Relaxed surfaces of Mn4C (Pm-3m)

Miller indices refer to the conventional cell with roughly a = 3.8 Å. A slab's termination, or an adsorbate's site, needn't be the most stable one. Unless it was free, the lattice is the bulk crystal's, which may come from another functional.

A (100) slab with C added as an adsorbate (C5Mn16, net moment 8.4 μB), relaxed in RPBE with the first 10 atoms held:
21
Lattice="3.8488 3.8488 0 -3.8488 3.8488 0 0 0 20.0532" pbc="T T F"
C -1.924 1.924 5.727
C 1.924 1.924 5.727
Mn 0 1.924 6.101
Mn -1.924 3.849 6.101
Mn 1.924 3.849 6.101
Mn 0 5.773 6.101
Mn 0 0 7.814
Mn -1.924 1.924 7.814
Mn 1.924 1.924 7.814
Mn 0 3.849 7.814
Mn 0 1.924 9.614
Mn 0 5.773 9.614
C 1.924 1.935 9.739
Mn -1.924 3.849 9.739
Mn 1.924 3.849 9.679
C 1.924 5.762 9.739
Mn 0.036 3.849 11.563
Mn 3.813 3.849 11.563
Mn 1.924 1.967 11.688
Mn 1.924 5.731 11.688
C -1.924 3.849 11.947
